Relaxed structures from a DFT study of the etch step (*Si)2Si(OH)2 + HF(g) → (*Si)SiF(OH)2 + *SiH (HF breaking the Si-Si back bond; once the site has reacted with 1 H2O) on Si(111), with one H on each top Si atom

They can include metastable forms and reference structures, such as a clean host or a free molecule. Learned potentials proposed many of the starting structures, and made any amorphous part.

A slab (FH21O2Si54), relaxed in r2SCAN+rVV10 with the first 27 atoms held:
78
Lattice="11.531 0 0 -5.7655 9.9861 0 0 0 25" pbc="T T F"
H 1.922 1.11 6
H 5.765 1.11 6
H 9.609 1.11 6
H 0 4.438 6
H 3.844 4.438 6
H 7.687 4.438 6
H -1.922 7.767 6
H 1.922 7.767 6
H 5.766 7.767 6
Si 1.922 1.11 7.496
Si 5.765 1.11 7.496
Si 9.609 1.11 7.496
Si 0 4.438 7.496
Si 3.844 4.438 7.496
Si 7.687 4.438 7.496
Si -1.922 7.767 7.496
Si 1.922 7.767 7.496
Si 5.766 7.767 7.496
Si 0 0 8.28
Si 3.844 0 8.28
Si 7.687 0 8.28
Si -1.922 3.329 8.28
Si 1.922 3.329 8.28
Si 5.766 3.329 8.28
Si -3.844 6.657 8.28
Si 0 6.657 8.28
Si 3.844 6.657 8.28
Si 3.851 0.036 10.648
Si 1.917 3.326 10.644
Si 5.765 3.34 10.631
Si 9.596 3.32 10.626
Si 0.032 6.642 10.648
Si 3.849 6.649 10.632
Si -3.786 6.691 10.583
Si 1.91 9.978 10.63
Si 5.751 9.981 10.628
Si 5.837 5.59 11.305
Si -0.014 2.213 11.412
Si 7.673 2.21 11.418
Si -1.911 5.542 11.393
Si -3.841 8.89 11.391
Si -0.011 8.868 11.424
Si 3.83 8.865 11.418
Si 3.84 2.26 11.488
Si 1.951 5.522 11.492
Si 5.82 5.575 13.615
H 4.524 4.823 13.668
Si -2.009 5.522 13.732
Si -3.905 8.797 13.73
Si -0.055 2.195 13.76
Si 7.635 2.183 13.771
Si -0.041 8.844 13.775
Si 3.789 8.843 13.77
Si 3.783 2.183 13.873
Si 1.856 5.5 13.877
Si 1.846 1.007 14.483
Si 9.562 1.077 14.53
Si -0.123 4.422 14.525
Si 7.619 4.403 14.512
Si -1.972 7.73 14.518
Si 5.701 7.718 14.514
Si 5.727 1.065 14.568
Si 1.872 7.741 14.57
Si 3.336 4.141 15.149
H 1.795 0.962 15.986
H 9.58 1.088 16.025
H -0.201 4.409 16.017
H 7.61 4.466 16.002
O 4.53 4.907 15.988
H -1.988 7.725 16.013
H 5.76 7.686 16.003
H 5.781 1.047 16.062
H 1.883 7.804 16.063
H 1.863 2.835 16.387
O 2.441 3.6 16.485
H 4.48 4.826 16.956
H 3.078 3.944 17.902
F 3.698 4.304 18.535

A slab (FH21O2Si54), relaxed in r2SCAN+rVV10 with the first 27 atoms held:
78
Lattice="11.531 0 0 -5.7655 9.9861 0 0 0 25" pbc="T T F"
H 1.922 1.11 6
H 5.765 1.11 6
H 9.609 1.11 6
H 0 4.438 6
H 3.844 4.438 6
H 7.687 4.438 6
H -1.922 7.767 6
H 1.922 7.767 6
H 5.766 7.767 6
Si 1.922 1.11 7.496
Si 5.765 1.11 7.496
Si 9.609 1.11 7.496
Si 0 4.438 7.496
Si 3.844 4.438 7.496
Si 7.687 4.438 7.496
Si -1.922 7.767 7.496
Si 1.922 7.767 7.496
Si 5.766 7.767 7.496
Si 0 0 8.28
Si 3.844 0 8.28
Si 7.687 0 8.28
Si -1.922 3.329 8.28
Si 1.922 3.329 8.28
Si 5.766 3.329 8.28
Si -3.844 6.657 8.28
Si 0 6.657 8.28
Si 3.844 6.657 8.28
Si 3.848 0.033 10.645
Si 11.518 0 10.629
Si 1.914 3.324 10.648
Si 5.763 3.339 10.631
Si 9.604 3.319 10.628
Si 0.033 6.64 10.646
Si 3.846 6.649 10.633
Si -3.79 6.69 10.581
Si 1.912 9.979 10.63
Si 5.833 5.589 11.305
Si -0.011 2.212 11.437
Si 7.676 2.213 11.411
Si -1.914 5.543 11.387
Si -3.843 8.888 11.39
Si -0.01 8.867 11.415
Si 3.833 8.867 11.416
Si 3.839 2.254 11.485
Si 1.95 5.52 11.497
Si 5.822 5.582 13.614
H 4.526 4.842 13.699
Si -1.998 5.523 13.721
Si -3.903 8.819 13.726
Si -0.04 2.204 13.793
Si 7.653 2.196 13.763
Si -0.043 8.834 13.766
Si 3.794 8.85 13.767
Si 3.768 2.187 13.868
Si 1.846 5.51 13.883
Si 1.85 1.01 14.533
Si 5.73 1.071 14.506
Si 9.568 1.08 14.534
Si 7.625 4.415 14.504
Si -1.981 7.731 14.507
Si 5.711 7.727 14.507
Si -0.126 4.43 14.553
Si 1.878 7.751 14.566
Si 3.287 4.125 15.158
H 1.833 0.903 16.023
H 5.833 1.017 16.017
H 9.558 1.08 16.029
H -0.259 4.465 16.035
H 7.623 4.47 15.996
O 4.555 4.777 16.019
H -1.987 7.727 16.003
H 5.759 7.69 15.998
H 1.883 7.822 16.06
O 2.236 3.616 16.337
H 2.591 2.948 16.937
H 4.806 1.669 17.011
H 4.427 4.708 16.97
F 4.23 2.058 17.643

A slab (FH21O2Si54), relaxed in r2SCAN+rVV10 with the first 27 atoms held:
78
Lattice="11.531 0 0 -5.7655 9.9861 0 0 0 25" pbc="T T F"
H 1.922 1.11 6
H 5.765 1.11 6
H 9.609 1.11 6
H 0 4.438 6
H 3.844 4.438 6
H 7.687 4.438 6
H -1.922 7.767 6
H 1.922 7.767 6
H 5.766 7.767 6
Si 1.922 1.11 7.496
Si 5.765 1.11 7.496
Si 9.609 1.11 7.496
Si 0 4.438 7.496
Si 3.844 4.438 7.496
Si 7.687 4.438 7.496
Si -1.922 7.767 7.496
Si 1.922 7.767 7.496
Si 5.766 7.767 7.496
Si 0 0 8.28
Si 3.844 0 8.28
Si 7.687 0 8.28
Si -1.922 3.329 8.28
Si 1.922 3.329 8.28
Si 5.766 3.329 8.28
Si -3.844 6.657 8.28
Si 0 6.657 8.28
Si 3.844 6.657 8.28
Si 3.847 0.037 10.647
Si 11.518 0 10.63
Si 1.914 3.323 10.649
Si 5.764 3.34 10.631
Si 9.602 3.316 10.628
Si 0.034 6.64 10.647
Si 3.85 6.646 10.632
Si -3.784 6.694 10.578
Si 1.91 9.98 10.63
Si 5.843 5.592 11.296
Si -0.012 2.212 11.438
Si 7.674 2.212 11.417
Si -1.913 5.542 11.383
Si -3.843 8.89 11.392
Si -0.013 8.868 11.415
Si 3.831 8.865 11.412
Si 3.839 2.258 11.491
Si 1.952 5.52 11.498
H 4.517 4.822 13.64
Si 5.811 5.563 13.602
Si -2.008 5.519 13.715
Si -3.908 8.814 13.73
Si -0.043 2.198 13.796
Si 7.638 2.186 13.769
Si -0.061 8.852 13.766
Si 3.799 8.853 13.765
Si 3.776 2.17 13.875
Si 1.852 5.487 13.887
Si 1.848 1.006 14.538
Si 9.562 1.082 14.536
Si -0.137 4.428 14.549
Si 7.619 4.408 14.502
Si -1.985 7.723 14.507
Si 1.866 7.746 14.515
Si 5.705 7.709 14.499
Si 5.729 1.07 14.563
Si 3.292 4.094 15.171
H 1.828 0.9 16.029
H 9.557 1.072 16.032
H -0.275 4.468 16.032
H 7.619 4.475 15.992
O 4.574 4.683 16.033
H -1.988 7.716 16.003
H 5.744 7.665 15.992
H 1.838 7.852 16.026
H 5.785 1.038 16.058
O 2.198 3.62 16.332
H 4.32 5.285 16.749
H 2.813 7.102 17.025
H 2.545 3.111 17.07
F 3.393 6.667 17.622

A slab (FH21O2Si54), relaxed in r2SCAN+rVV10 with the first 27 atoms held:
78
Lattice="11.531 0 0 -5.7655 9.9861 0 0 0 25" pbc="T T F"
H 1.922 1.11 6
H 5.765 1.11 6
H 9.609 1.11 6
H 0 4.438 6
H 3.844 4.438 6
H 7.687 4.438 6
H -1.922 7.767 6
H 1.922 7.767 6
H 5.766 7.767 6
Si 1.922 1.11 7.496
Si 5.765 1.11 7.496
Si 9.609 1.11 7.496
Si 0 4.438 7.496
Si 3.844 4.438 7.496
Si 7.687 4.438 7.496
Si -1.922 7.767 7.496
Si 1.922 7.767 7.496
Si 5.766 7.767 7.496
Si 0 0 8.28
Si 3.844 0 8.28
Si 7.687 0 8.28
Si -1.922 3.329 8.28
Si 1.922 3.329 8.28
Si 5.766 3.329 8.28
Si -3.844 6.657 8.28
Si 0 6.657 8.28
Si 3.844 6.657 8.28
Si 3.849 0.039 10.648
Si 1.916 3.327 10.646
Si 5.762 3.344 10.631
Si 9.597 3.319 10.627
Si 0.036 6.639 10.65
Si 3.85 6.648 10.632
Si -3.782 6.693 10.579
Si 1.91 9.978 10.631
Si 5.75 9.982 10.628
Si 5.843 5.596 11.299
Si -0.014 2.213 11.417
Si 7.67 2.211 11.415
Si -1.91 5.541 11.394
Si -3.842 8.89 11.388
Si -0.013 8.867 11.419
Si 3.829 8.865 11.417
Si 3.838 2.261 11.493
Si 1.955 5.521 11.502
H 4.509 4.817 13.629
Si 5.798 5.566 13.605
Si -2.013 5.519 13.733
Si -3.916 8.793 13.724
Si -0.054 2.195 13.766
Si 7.639 2.188 13.769
Si -0.048 8.833 13.771
Si 3.786 8.843 13.77
Si 3.76 2.199 13.88
Si 1.856 5.5 13.892
Si 1.841 0.995 14.492
Si 5.714 1.067 14.525
Si 9.56 1.075 14.53
Si -0.127 4.423 14.531
Si 7.605 4.408 14.506
Si -1.984 7.728 14.516
Si 5.694 7.708 14.509
Si 1.869 7.744 14.574
Si 3.278 4.124 15.211
H 1.792 0.933 15.991
H 5.783 1.007 16.034
H 9.572 1.086 16.026
H -0.212 4.41 16.023
H 7.593 4.465 15.997
O 4.501 4.911 15.989
H -1.996 7.728 16.011
H 5.755 7.68 15.999
H 1.875 7.82 16.066
H 1.795 2.869 16.429
O 2.431 3.583 16.524
H 4.752 4.486 16.822
H 5.659 2.243 17.108
F 5.597 2.955 17.71

A slab (FH21O2Si54), relaxed in r2SCAN+rVV10 with the first 27 atoms held:
78
Lattice="11.531 0 0 -5.7655 9.9861 0 0 0 25" pbc="T T F"
H 1.922 1.11 6
H 5.765 1.11 6
H 9.609 1.11 6
H 0 4.438 6
H 3.844 4.438 6
H 7.687 4.438 6
H -1.922 7.767 6
H 1.922 7.767 6
H 5.766 7.767 6
Si 1.922 1.11 7.496
Si 5.765 1.11 7.496
Si 9.609 1.11 7.496
Si 0 4.438 7.496
Si 3.844 4.438 7.496
Si 7.687 4.438 7.496
Si -1.922 7.767 7.496
Si 1.922 7.767 7.496
Si 5.766 7.767 7.496
Si 0 0 8.28
Si 3.844 0 8.28
Si 7.687 0 8.28
Si -1.922 3.329 8.28
Si 1.922 3.329 8.28
Si 5.766 3.329 8.28
Si -3.844 6.657 8.28
Si 0 6.657 8.28
Si 3.844 6.657 8.28
Si 7.684 0.007 10.629
Si 11.518 0.006 10.622
Si 1.928 3.327 10.643
Si 5.758 3.333 10.628
Si 9.6 3.337 10.625
Si -3.839 6.664 10.61
Si -1.917 9.943 10.59
Si 0.059 6.626 10.674
Si 3.846 6.655 10.654
Si 3.844 2.159 11.335
Si -0.009 2.226 11.402
Si 7.678 2.229 11.414
Si -1.918 5.563 11.391
Si 5.783 5.561 11.414
Si -3.852 8.883 11.38
Si 0.003 8.868 11.404
Si 3.836 8.882 11.423
Si 1.989 5.508 11.581
Si 3.774 2.16 13.65
Si -0.049 2.247 13.746
Si -2.004 5.606 13.727
Si -3.876 8.933 13.714
Si -0.066 8.967 13.744
Si 7.647 2.263 13.764
Si 5.826 5.674 13.76
Si 3.803 8.905 13.774
H 3.656 3.609 13.885
Si 1.841 5.607 14.029
H 4.574 5.031 14.212
Si 1.872 1.137 14.502
Si 9.564 1.142 14.521
Si 5.706 1.191 14.52
Si -0.148 4.465 14.512
Si 7.658 4.475 14.54
Si -1.969 7.823 14.503
Si 5.766 7.866 14.536
Si 1.826 7.896 14.558
H 1.909 1.107 15.994
H 9.586 1.145 16.017
H 5.682 1.172 16.013
H -0.334 4.347 15.999
H 7.704 4.481 16.034
H -1.973 7.809 15.999
H 1.829 8.036 16.047
H 5.891 7.959 16.017
Si 2.915 5.097 16.086
F 3.435 3.599 16.277
O 4.152 6.08 16.497
H 0.921 5.005 17.132
O 1.796 5.388 17.24
H 3.988 6.634 17.264

A slab (FH21O2Si54), relaxed in r2SCAN+rVV10 with the first 27 atoms held:
78
Lattice="11.531 0 0 -5.7655 9.9861 0 0 0 25" pbc="T T F"
H 1.922 1.11 6
H 5.765 1.11 6
H 9.609 1.11 6
H 0 4.438 6
H 3.844 4.438 6
H 7.687 4.438 6
H -1.922 7.767 6
H 1.922 7.767 6
H 5.766 7.767 6
Si 1.922 1.11 7.496
Si 5.765 1.11 7.496
Si 9.609 1.11 7.496
Si 0 4.438 7.496
Si 3.844 4.438 7.496
Si 7.687 4.438 7.496
Si -1.922 7.767 7.496
Si 1.922 7.767 7.496
Si 5.766 7.767 7.496
Si 0 0 8.28
Si 3.844 0 8.28
Si 7.687 0 8.28
Si -1.922 3.329 8.28
Si 1.922 3.329 8.28
Si 5.766 3.329 8.28
Si -3.844 6.657 8.28
Si 0 6.657 8.28
Si 3.844 6.657 8.28
Si 7.676 0.003 10.626
Si 11.519 0.008 10.623
Si 5.761 3.337 10.627
Si 9.601 3.328 10.629
Si -3.803 6.678 10.59
Si 3.851 6.651 10.644
Si -1.924 9.978 10.61
Si 1.923 3.327 10.652
Si 0.056 6.621 10.674
Si 5.821 5.581 11.341
Si -0.01 2.223 11.425
Si 3.843 2.199 11.404
Si 7.674 2.222 11.413
Si -1.914 5.549 11.402
Si -3.853 8.883 11.384
Si -0.01 8.864 11.392
Si 3.833 8.879 11.404
Si 1.991 5.508 11.579
Si 3.768 2.099 13.744
Si -2.039 5.557 13.74
Si 5.769 5.634 13.657
Si -3.907 8.877 13.72
Si -0.09 8.912 13.728
Si 3.794 8.904 13.749
Si -0.046 2.241 13.776
Si 7.629 2.229 13.764
H 4.446 5.023 13.864
Si 1.825 5.583 14.028
H 3.707 3.501 14.204
Si 1.839 1.064 14.535
Si 5.718 1.112 14.535
Si 9.558 1.132 14.524
Si 7.579 4.447 14.517
Si -1.994 7.775 14.503
Si 5.717 7.796 14.503
Si 1.827 7.876 14.516
Si -0.167 4.456 14.564
H 1.847 0.954 16.02
H 5.728 1.075 16.029
H 9.563 1.112 16.019
H 7.596 4.476 16.011
H -1.982 7.783 15.999
H 5.765 7.791 15.997
H 1.832 8.092 16.004
H -0.284 4.387 16.051
Si 2.807 4.91 16.082
O 4.416 5.123 16.299
F 2.462 3.395 16.444
H 1.85 6.652 17.124
H 4.69 5.287 17.206
O 1.985 5.708 17.249

A slab (FH21O2Si54), relaxed in r2SCAN+rVV10 with the first 27 atoms held:
78
Lattice="11.531 0 0 -5.7655 9.9861 0 0 0 25" pbc="T T F"
H 1.922 1.11 6
H 5.765 1.11 6
H 9.609 1.11 6
H 0 4.438 6
H 3.844 4.438 6
H 7.687 4.438 6
H -1.922 7.767 6
H 1.922 7.767 6
H 5.766 7.767 6
Si 1.922 1.11 7.496
Si 5.765 1.11 7.496
Si 9.609 1.11 7.496
Si 0 4.438 7.496
Si 3.844 4.438 7.496
Si 7.687 4.438 7.496
Si -1.922 7.767 7.496
Si 1.922 7.767 7.496
Si 5.766 7.767 7.496
Si 0 0 8.28
Si 3.844 0 8.28
Si 7.687 0 8.28
Si -1.922 3.329 8.28
Si 1.922 3.329 8.28
Si 5.766 3.329 8.28
Si -3.844 6.657 8.28
Si 0 6.657 8.28
Si 3.844 6.657 8.28
Si 7.675 0.006 10.625
Si 11.52 0.011 10.622
Si 5.757 3.329 10.627
Si 9.603 3.33 10.629
Si -3.813 6.668 10.596
Si 3.846 6.653 10.645
Si -1.923 9.963 10.604
Si 1.926 3.328 10.651
Si 0.06 6.623 10.676
Si -0.006 2.225 11.425
Si 3.84 2.18 11.387
Si 7.676 2.226 11.414
Si -1.912 5.553 11.403
Si 5.805 5.57 11.351
Si -3.856 8.877 11.378
Si -0.007 8.866 11.399
Si 3.833 8.884 11.398
Si 1.992 5.508 11.586
Si 3.763 2.123 13.721
Si -2.016 5.573 13.742
Si 5.795 5.643 13.672
Si -3.888 8.897 13.714
Si -0.082 8.937 13.737
Si 3.783 8.915 13.739
Si 7.636 2.246 13.766
Si -0.043 2.251 13.778
H 4.496 5.028 13.991
Si 1.828 5.609 14.035
H 3.674 3.546 14.094
Si 1.847 1.082 14.531
Si 5.712 1.147 14.532
Si 9.562 1.14 14.521
Si 7.612 4.463 14.525
Si -1.982 7.791 14.507
Si 5.724 7.824 14.469
Si 1.826 7.898 14.545
Si -0.151 4.466 14.569
H 1.852 0.936 16.013
H 5.714 1.115 16.027
H 9.566 1.113 16.017
H 7.621 4.489 16.019
H -1.985 7.798 16.002
H 5.755 7.813 15.973
H 1.861 8.086 16.026
H -0.28 4.393 16.054
Si 2.816 4.993 16.109
O 2.633 3.407 16.433
O 4.34 5.371 16.553
H 4.615 6.292 16.584
F 1.847 5.793 17.104
H 2.976 3.084 17.271

A slab (FH21O2Si54), relaxed in r2SCAN+rVV10 with the first 27 atoms held:
78
Lattice="11.531 0 0 -5.7655 9.9861 0 0 0 25" pbc="T T F"
H 1.922 1.11 6
H 5.766 1.11 6
H 9.609 1.11 6
H 0 4.438 6
H 3.844 4.438 6
H 7.687 4.438 6
H -1.922 7.767 6
H 1.922 7.767 6
H 5.766 7.767 6
Si 1.922 1.11 7.496
Si 5.766 1.11 7.496
Si 9.609 1.11 7.496
Si 0 4.438 7.496
Si 3.844 4.438 7.496
Si 7.687 4.438 7.496
Si -1.922 7.767 7.496
Si 1.922 7.767 7.496
Si 5.766 7.767 7.496
Si 0 0 8.28
Si 3.844 0 8.28
Si 7.687 0 8.28
Si -1.922 3.329 8.28
Si 1.922 3.329 8.28
Si 5.766 3.329 8.28
Si -3.844 6.658 8.28
Si 0 6.658 8.28
Si 3.844 6.658 8.28
Si 5.765 3.336 10.643
Si 9.611 3.315 10.622
Si 3.844 6.649 10.628
Si -3.808 6.685 10.589
Si -0.009 6.658 10.609
Si 1.92 9.974 10.625
Si 5.761 9.98 10.629
Si 3.842 0.068 10.673
Si 1.924 3.333 10.653
Si 5.818 5.577 11.336
Si 0.001 2.21 11.422
Si 7.687 2.207 11.402
Si -1.924 5.536 11.379
Si 1.901 5.556 11.413
Si -3.836 8.884 11.404
Si -0.015 8.872 11.39
Si 3.841 8.862 11.413
Si 3.846 2.297 11.581
Si 5.852 5.51 13.65
Si 7.692 2.162 13.746
Si -1.953 5.491 13.713
Si -3.89 8.769 13.743
Si -0.009 8.776 13.725
Si -0.003 2.17 13.773
Si 1.785 5.538 13.759
Si 3.827 8.818 13.764
H 4.661 4.677 13.886
Si 3.834 2.116 14.029
H 2.97 4.783 14.213
Si 5.821 0.966 14.51
Si 9.608 1.051 14.521
Si -0.084 4.39 14.534
Si 7.692 4.379 14.501
Si -1.945 7.697 14.502
Si 1.905 7.723 14.54
Si 5.724 7.667 14.52
Si 1.858 0.958 14.558
H 1.735 0.891 16.048
H 6.019 0.858 15.997
H 9.597 1.07 16.017
H -0.226 4.449 16.015
H 7.701 4.425 15.993
H -1.931 7.699 15.998
H 5.753 7.658 16.013
H 1.876 7.761 16.034
Si 3.73 3.294 16.094
F 4.734 4.52 16.281
O 2.254 3.851 16.51
H 4.824 1.606 17.112
O 4.062 2.179 17.24
H 1.797 3.326 17.172
